Relaxed surfaces of Cu3In3O8 (P21/c)

Miller indices refer to the conventional cell with roughly a = 6.2 Å, b = 10.3 Å, c = 6.0 Å, beta = 110.1°. A slab's termination, or an adsorbate's site, needn't be the most stable one. Unless it was free, the lattice is the bulk crystal's, which may come from another functional.

A (001) slab (24 Cu, 24 In and 64 O atoms), relaxed in r2SCAN:
112
Lattice="10.0664 0 0 0 12.2206 0 0 0 24.4238" pbc="T T F"
O 8.53 1.441 7.216
O 8.53 7.551 7.216
O 6.835 4.002 7.445
O 6.835 10.112 7.445
O 9.925 3.868 7.573
O 9.925 9.978 7.573
O 3.48 3.677 7.729
O 3.48 9.787 7.729
In 8.381 5.389 7.935
In 8.381 11.499 7.935
Cu 10.039 2.046 8.048
Cu 10.039 8.157 8.048
Cu 6.998 2.213 8.058
Cu 6.998 8.324 8.058
In 5.101 4.926 8.204
In 5.101 11.036 8.204
Cu 3.181 1.938 8.287
In 1.671 4.719 8.297
Cu 3.181 8.048 8.287
In 1.671 10.829 8.297
O 6.498 0.418 8.495
O 6.498 6.529 8.495
O 0.203 0.289 8.61
O 0.203 6.399 8.61
O 3.313 0.131 8.671
O 3.313 6.241 8.671
O 1.497 2.508 8.984
O 1.497 8.619 8.984
O 6.515 2.665 9.9
O 6.515 8.775 9.9
O 8.311 5.074 10.147
O 8.311 11.184 10.147
O 5.164 4.877 10.366
O 5.164 10.987 10.366
O 1.568 4.753 10.457
O 1.568 10.864 10.457
In 6.709 0.382 10.678
In 6.709 6.492 10.678
In 10.059 0.093 10.806
Cu 8.108 3.32 10.816
In 10.059 6.203 10.806
Cu 8.108 9.431 10.816
Cu 1.92 2.941 10.854
Cu 5.017 3.105 10.877
Cu 1.92 9.051 10.854
Cu 5.017 9.216 10.877
In 3.351 5.893 10.994
In 3.351 12.003 10.994
O 8.5 1.515 11.236
O 8.5 7.625 11.236
O 4.887 1.349 11.418
O 4.887 7.459 11.418
O 1.749 1.2 11.516
O 1.749 7.31 11.516
O 3.487 3.559 11.785
O 3.487 9.669 11.785
O 8.52 3.751 12.638
O 8.52 9.861 12.638
O 6.782 0 12.908
O 6.782 6.11 12.908
O 9.92 5.961 13.006
O 9.92 12.071 13.006
O 3.467 5.795 13.188
O 3.467 11.905 13.188
In 8.384 1.417 13.43
In 8.384 7.527 13.43
Cu 10.05 4.204 13.547
Cu 10.05 10.315 13.547
In 5.026 1.107 13.618
Cu 3.074 3.989 13.608
Cu 6.953 4.369 13.57
In 5.026 7.217 13.618
Cu 3.074 10.1 13.608
Cu 6.953 10.479 13.57
In 1.676 0.818 13.746
In 1.676 6.928 13.746
O 6.601 2.556 13.967
O 6.601 8.667 13.967
O 0.131 2.433 14.058
O 0.131 8.543 14.058
O 3.278 2.236 14.277
O 3.278 8.346 14.277
O 1.482 4.645 14.524
O 1.482 10.755 14.524
O 6.53 4.801 15.44
O 6.53 10.912 15.44
O 5.236 0.911 15.813
O 8.347 1.068 15.753
O 5.236 7.021 15.813
O 8.347 7.179 15.753
O 1.464 0.781 15.928
O 1.464 6.892 15.928
In 6.704 2.591 16.127
Cu 8.214 5.372 16.137
In 6.704 8.701 16.127
Cu 8.214 11.482 16.137
In 0.068 2.384 16.219
In 0.068 8.494 16.219
Cu 1.965 5.096 16.366
Cu 5.006 5.263 16.376
Cu 1.965 11.207 16.366
Cu 5.006 11.374 16.376
In 3.347 1.921 16.489
In 3.347 8.031 16.489
O 8.513 3.633 16.695
O 8.514 9.743 16.695
O 4.892 3.442 16.851
O 4.892 9.552 16.851
O 1.802 3.308 16.979
O 1.802 9.418 16.979
O 3.497 5.869 17.208
O 3.497 11.979 17.208

A (001) slab with Cl added as an adsorbate (1 Cl, 24 Cu, 24 In and 64 O atoms, net moment 1 μB), relaxed in r2SCAN with the first 76 atoms held:
113
Lattice="10.0664 0 0 0 12.2206 0 0 0 24.4238" pbc="T T F"
O 8.53 1.441 5.966
O 8.53 7.551 5.966
O 6.835 4.002 6.195
O 6.835 10.112 6.195
O 9.925 3.868 6.323
O 9.925 9.978 6.323
O 3.48 3.677 6.479
O 3.48 9.787 6.479
In 8.381 5.389 6.685
In 8.381 11.499 6.685
Cu 10.039 2.046 6.798
Cu 6.998 2.213 6.808
Cu 10.039 8.157 6.798
Cu 6.998 8.324 6.808
Cu 3.181 1.938 7.037
In 1.671 4.719 7.047
In 5.101 4.926 6.954
Cu 3.181 8.048 7.037
In 1.671 10.829 7.047
In 5.101 11.036 6.954
O 6.498 0.418 7.245
O 6.498 6.529 7.245
O 3.313 0.131 7.421
O 0.203 0.289 7.36
O 3.313 6.241 7.421
O 0.203 6.399 7.36
O 1.497 2.508 7.734
O 1.497 8.619 7.734
O 6.515 2.665 8.65
O 6.515 8.775 8.65
O 8.311 5.074 8.897
O 8.311 11.184 8.897
O 5.164 4.877 9.116
O 5.164 10.987 9.116
O 1.568 4.753 9.207
O 1.568 10.864 9.207
In 6.709 0.382 9.428
In 6.709 6.492 9.428
In 10.059 0.093 9.556
Cu 1.92 2.941 9.604
Cu 5.017 3.105 9.627
Cu 8.108 3.32 9.566
In 10.059 6.203 9.556
Cu 1.92 9.051 9.604
Cu 5.017 9.216 9.627
Cu 8.108 9.431 9.566
In 3.351 5.893 9.744
In 3.351 12.003 9.744
O 8.5 1.515 9.986
O 8.5 7.625 9.986
O 4.887 1.349 10.168
O 4.887 7.459 10.168
O 1.749 1.2 10.266
O 1.749 7.31 10.266
O 3.487 3.559 10.535
O 3.487 9.669 10.535
O 8.52 3.751 11.388
O 8.52 9.861 11.388
O 6.782 0 11.658
O 6.782 6.11 11.658
O 9.92 5.961 11.756
O 9.92 12.071 11.756
O 3.467 5.795 11.938
O 3.467 11.905 11.938
In 8.384 1.417 12.18
In 8.384 7.527 12.18
Cu 10.05 4.204 12.297
Cu 6.953 4.369 12.32
Cu 10.05 10.315 12.297
Cu 6.953 10.479 12.32
In 5.026 1.107 12.368
Cu 3.074 3.989 12.358
In 5.026 7.217 12.368
Cu 3.074 10.1 12.358
In 1.676 0.818 12.496
In 1.676 6.928 12.496
O 6.565 2.569 12.686
O 6.598 8.669 12.71
O 0.128 8.553 12.814
O 0.13 2.429 12.872
O 3.285 2.248 13.003
O 3.271 8.344 13.017
O 1.486 4.673 13.251
O 1.481 10.763 13.278
O 6.531 4.794 14.181
O 6.572 10.92 14.231
O 8.246 1.063 14.361
O 8.352 7.142 14.465
O 1.629 0.729 14.625
O 5.175 0.879 14.579
O 5.241 7.007 14.553
O 1.448 6.9 14.703
In 6.7 2.574 14.855
Cu 8.223 5.334 14.879
In 6.727 8.69 14.872
In 0.049 8.484 14.985
In 10.051 2.195 15.12
Cu 1.925 5.063 15.106
Cu 5.005 5.25 15.106
Cu 1.99 11.202 15.057
Cu 4.987 11.319 15.108
Cu 8.199 11.533 15.135
In 3.356 1.959 15.212
In 3.36 7.999 15.223
O 8.494 3.602 15.454
O 8.501 9.676 15.511
O 4.893 3.436 15.583
O 1.846 9.456 15.645
O 4.899 9.513 15.57
O 1.747 3.255 15.681
O 3.482 5.842 15.923
O 3.454 11.853 15.983
Cl 9.545 0.215 16.793

A (001) slab with Cl added as an adsorbate (1 Cl, 24 Cu, 24 In and 64 O atoms, net moment 1 μB), relaxed in r2SCAN with the first 76 atoms held:
113
Lattice="10.0664 0 0 0 12.2206 0 0 0 24.4238" pbc="T T F"
O 8.53 1.441 5.966
O 8.53 7.551 5.966
O 6.835 4.002 6.195
O 6.835 10.112 6.195
O 9.925 3.868 6.323
O 9.925 9.978 6.323
O 3.48 3.677 6.479
O 3.48 9.787 6.479
In 8.381 5.389 6.685
In 8.381 11.499 6.685
Cu 10.039 2.046 6.798
Cu 6.998 2.213 6.808
Cu 10.039 8.157 6.798
Cu 6.998 8.324 6.808
Cu 3.181 1.938 7.037
In 1.671 4.719 7.047
In 5.101 4.926 6.954
Cu 3.181 8.048 7.037
In 1.671 10.829 7.047
In 5.101 11.036 6.954
O 6.498 0.418 7.245
O 6.498 6.529 7.245
O 3.313 0.131 7.421
O 0.203 0.289 7.36
O 3.313 6.241 7.421
O 0.203 6.399 7.36
O 1.497 2.508 7.734
O 1.497 8.619 7.734
O 6.515 2.665 8.65
O 6.515 8.775 8.65
O 8.311 5.074 8.897
O 8.311 11.184 8.897
O 5.164 4.877 9.116
O 5.164 10.987 9.116
O 1.568 4.753 9.207
O 1.568 10.864 9.207
In 6.709 0.382 9.428
In 6.709 6.492 9.428
In 10.059 0.093 9.556
Cu 1.92 2.941 9.604
Cu 5.017 3.105 9.627
Cu 8.108 3.32 9.566
In 10.059 6.203 9.556
Cu 1.92 9.051 9.604
Cu 5.017 9.216 9.627
Cu 8.108 9.431 9.566
In 3.351 5.893 9.744
In 3.351 12.003 9.744
O 8.5 1.515 9.986
O 8.5 7.625 9.986
O 4.887 1.349 10.168
O 4.887 7.459 10.168
O 1.749 1.2 10.266
O 1.749 7.31 10.266
O 3.487 3.559 10.535
O 3.487 9.669 10.535
O 8.52 3.751 11.388
O 8.52 9.861 11.388
O 6.782 0 11.658
O 6.782 6.11 11.658
O 9.92 5.961 11.756
O 9.92 12.071 11.756
O 3.467 5.795 11.938
O 3.467 11.905 11.938
In 8.384 1.417 12.18
In 8.384 7.527 12.18
Cu 10.05 4.204 12.297
Cu 6.953 4.369 12.32
Cu 10.05 10.315 12.297
Cu 6.953 10.479 12.32
In 5.026 1.107 12.368
Cu 3.074 3.989 12.358
In 5.026 7.217 12.368
Cu 3.074 10.1 12.358
In 1.676 0.818 12.496
In 1.676 6.928 12.496
O 6.603 8.671 12.708
O 0.173 2.436 12.784
O 6.605 2.55 12.786
O 0.131 8.553 12.809
O 3.259 2.245 13
O 3.271 8.346 13.02
O 1.481 4.669 13.265
O 1.481 10.772 13.279
O 6.534 4.796 14.18
O 6.505 10.908 14.19
O 8.47 1.018 14.335
O 5.109 0.839 14.516
O 5.249 7.014 14.546
O 8.346 7.187 14.476
O 1.563 0.745 14.679
O 1.444 6.914 14.702
Cu 8.217 5.368 14.841
In 6.716 8.7 14.879
In 0.052 2.349 14.953
In 6.741 2.466 15.033
In 0.041 8.506 14.974
Cu 1.994 11.207 15.049
Cu 8.137 11.532 15.034
Cu 1.945 5.092 15.111
Cu 5.012 5.248 15.088
Cu 4.955 11.316 15.121
In 3.37 1.958 15.217
In 3.364 8.002 15.229
O 8.543 3.642 15.366
O 4.89 3.439 15.545
O 8.497 9.74 15.496
O 1.84 9.464 15.641
O 4.892 9.51 15.601
O 1.781 3.284 15.689
O 3.492 5.857 15.92
O 3.43 11.86 16.003
Cl 7.136 0.908 16.989

A (001) slab with Cl added as an adsorbate (1 Cl, 24 Cu, 24 In and 64 O atoms, net moment 1 μB), relaxed in r2SCAN with the first 76 atoms held:
113
Lattice="10.0664 0 0 0 12.2206 0 0 0 24.4238" pbc="T T F"
O 8.53 1.441 5.966
O 8.53 7.551 5.966
O 6.835 4.002 6.195
O 6.835 10.112 6.195
O 9.925 3.868 6.323
O 9.925 9.978 6.323
O 3.48 3.677 6.479
O 3.48 9.787 6.479
In 8.381 5.389 6.685
In 8.381 11.499 6.685
Cu 10.039 2.046 6.798
Cu 6.998 2.213 6.808
Cu 10.039 8.157 6.798
Cu 6.998 8.324 6.808
Cu 3.181 1.938 7.037
In 1.671 4.719 7.047
In 5.101 4.926 6.954
Cu 3.181 8.048 7.037
In 1.671 10.829 7.047
In 5.101 11.036 6.954
O 6.498 0.418 7.245
O 6.498 6.529 7.245
O 3.313 0.131 7.421
O 0.203 0.289 7.36
O 3.313 6.241 7.421
O 0.203 6.399 7.36
O 1.497 2.508 7.734
O 1.497 8.619 7.734
O 6.515 2.665 8.65
O 6.515 8.775 8.65
O 8.311 5.074 8.897
O 8.311 11.184 8.897
O 5.164 4.877 9.116
O 5.164 10.987 9.116
O 1.568 4.753 9.207
O 1.568 10.864 9.207
In 6.709 0.382 9.428
In 6.709 6.492 9.428
In 10.059 0.093 9.556
Cu 1.92 2.941 9.604
Cu 5.017 3.105 9.627
Cu 8.108 3.32 9.566
In 10.059 6.203 9.556
Cu 1.92 9.051 9.604
Cu 5.017 9.216 9.627
Cu 8.108 9.431 9.566
In 3.351 5.893 9.744
In 3.351 12.003 9.744
O 8.5 1.515 9.986
O 8.5 7.625 9.986
O 4.887 1.349 10.168
O 4.887 7.459 10.168
O 1.749 1.2 10.266
O 1.749 7.31 10.266
O 3.487 3.559 10.535
O 3.487 9.669 10.535
O 8.52 3.751 11.388
O 8.52 9.861 11.388
O 6.782 0 11.658
O 6.782 6.11 11.658
O 9.92 5.961 11.756
O 9.92 12.071 11.756
O 3.467 5.795 11.938
O 3.467 11.905 11.938
In 8.384 1.417 12.18
In 8.384 7.527 12.18
Cu 10.05 4.204 12.297
Cu 6.953 4.369 12.32
Cu 10.05 10.315 12.297
Cu 6.953 10.479 12.32
In 5.026 1.107 12.368
Cu 3.074 3.989 12.358
In 5.026 7.217 12.368
Cu 3.074 10.1 12.358
In 1.676 0.818 12.496
In 1.676 6.928 12.496
O 6.609 2.548 12.731
O 6.61 8.671 12.709
O 0.13 2.422 12.821
O 0.132 8.548 12.803
O 3.264 2.241 13.026
O 3.275 8.346 13.02
O 1.48 4.661 13.26
O 1.467 10.771 13.263
O 6.566 4.823 14.16
O 6.544 10.905 14.201
O 8.358 1.048 14.514
O 5.273 7.038 14.534
O 8.364 7.167 14.498
O 5.161 0.868 14.571
O 1.558 0.745 14.704
O 1.455 6.905 14.687
In 6.684 2.564 14.894
Cu 8.235 5.355 14.894
In 6.735 8.682 14.873
Cu 8.218 11.47 14.907
In 0.058 2.355 14.98
In 0.061 8.476 14.963
Cu 1.972 11.175 15.05
Cu 1.943 5.096 15.1
Cu 5.039 5.284 15.061
Cu 4.979 11.297 15.111
In 3.376 8.003 15.224
In 3.373 1.944 15.42
O 8.497 3.61 15.437
O 4.903 3.51 15.497
O 8.534 9.733 15.456
O 1.838 9.437 15.64
O 4.916 9.5 15.586
O 1.752 3.321 15.688
O 3.512 5.872 15.887
O 3.434 11.74 15.964
Cl 4.039 1.523 17.749

A (001) slab with Cl added as an adsorbate (1 Cl, 24 Cu, 24 In and 64 O atoms, net moment 1 μB), relaxed in r2SCAN with the first 76 atoms held:
113
Lattice="10.0664 0 0 0 12.2206 0 0 0 24.4238" pbc="T T F"
O 8.53 1.441 5.966
O 8.53 7.551 5.966
O 6.835 4.002 6.195
O 6.835 10.112 6.195
O 9.925 3.868 6.323
O 9.925 9.978 6.323
O 3.48 3.677 6.479
O 3.48 9.787 6.479
In 8.381 5.389 6.685
In 8.381 11.499 6.685
Cu 10.039 2.046 6.798
Cu 6.998 2.213 6.808
Cu 10.039 8.157 6.798
Cu 6.998 8.324 6.808
Cu 3.181 1.938 7.037
In 1.671 4.719 7.047
In 5.101 4.926 6.954
Cu 3.181 8.048 7.037
In 1.671 10.829 7.047
In 5.101 11.036 6.954
O 6.498 0.418 7.245
O 6.498 6.529 7.245
O 3.313 0.131 7.421
O 0.203 0.289 7.36
O 3.313 6.241 7.421
O 0.203 6.399 7.36
O 1.497 2.508 7.734
O 1.497 8.619 7.734
O 6.515 2.665 8.65
O 6.515 8.775 8.65
O 8.311 5.074 8.897
O 8.311 11.184 8.897
O 5.164 4.877 9.116
O 5.164 10.987 9.116
O 1.568 4.753 9.207
O 1.568 10.864 9.207
In 6.709 0.382 9.428
In 6.709 6.492 9.428
In 10.059 0.093 9.556
Cu 1.92 2.941 9.604
Cu 5.017 3.105 9.627
Cu 8.108 3.32 9.566
In 10.059 6.203 9.556
Cu 1.92 9.051 9.604
Cu 5.017 9.216 9.627
Cu 8.108 9.431 9.566
In 3.351 5.893 9.744
In 3.351 12.003 9.744
O 8.5 1.515 9.986
O 8.5 7.625 9.986
O 4.887 1.349 10.168
O 4.887 7.459 10.168
O 1.749 1.2 10.266
O 1.749 7.31 10.266
O 3.487 3.559 10.535
O 3.487 9.669 10.535
O 8.52 3.751 11.388
O 8.52 9.861 11.388
O 6.782 0 11.658
O 6.782 6.11 11.658
O 9.92 5.961 11.756
O 9.92 12.071 11.756
O 3.467 5.795 11.938
O 3.467 11.905 11.938
In 8.384 1.417 12.18
In 8.384 7.527 12.18
Cu 10.05 4.204 12.297
Cu 6.953 4.369 12.32
Cu 10.05 10.315 12.297
Cu 6.953 10.479 12.32
In 5.026 1.107 12.368
Cu 3.074 3.989 12.358
In 5.026 7.217 12.368
Cu 3.074 10.1 12.358
In 1.676 0.818 12.496
In 1.676 6.928 12.496
O 6.604 2.547 12.705
O 6.597 8.654 12.735
O 0.128 2.434 12.808
O 0.134 8.534 12.825
O 3.271 2.239 13.026
O 3.264 8.366 12.989
O 1.487 4.672 13.277
O 1.481 10.758 13.268
O 6.556 4.801 14.196
O 6.53 10.894 14.181
O 5.245 0.887 14.518
O 8.347 1.033 14.499
O 8.356 7.15 14.505
O 5.069 7.028 14.635
O 1.457 0.787 14.666
O 1.597 6.902 14.738
In 6.715 2.573 14.867
Cu 8.246 5.333 14.881
In 6.671 8.658 14.89
Cu 8.206 11.445 14.893
In 0.039 2.346 14.969
In 0.046 8.453 14.981
Cu 1.868 5.047 15.129
Cu 1.915 11.242 15.117
Cu 5.018 11.39 15.11
In 3.358 1.905 15.238
Cu 4.993 5.162 15.193
In 3.335 8.275 15.169
O 8.518 3.604 15.47
O 8.482 9.703 15.459
O 4.916 9.615 15.647
O 1.765 3.274 15.708
O 4.921 3.318 15.65
O 1.716 9.481 15.74
O 3.495 11.992 15.933
O 3.408 5.397 16.352
Cl 3.404 6.75 17.388
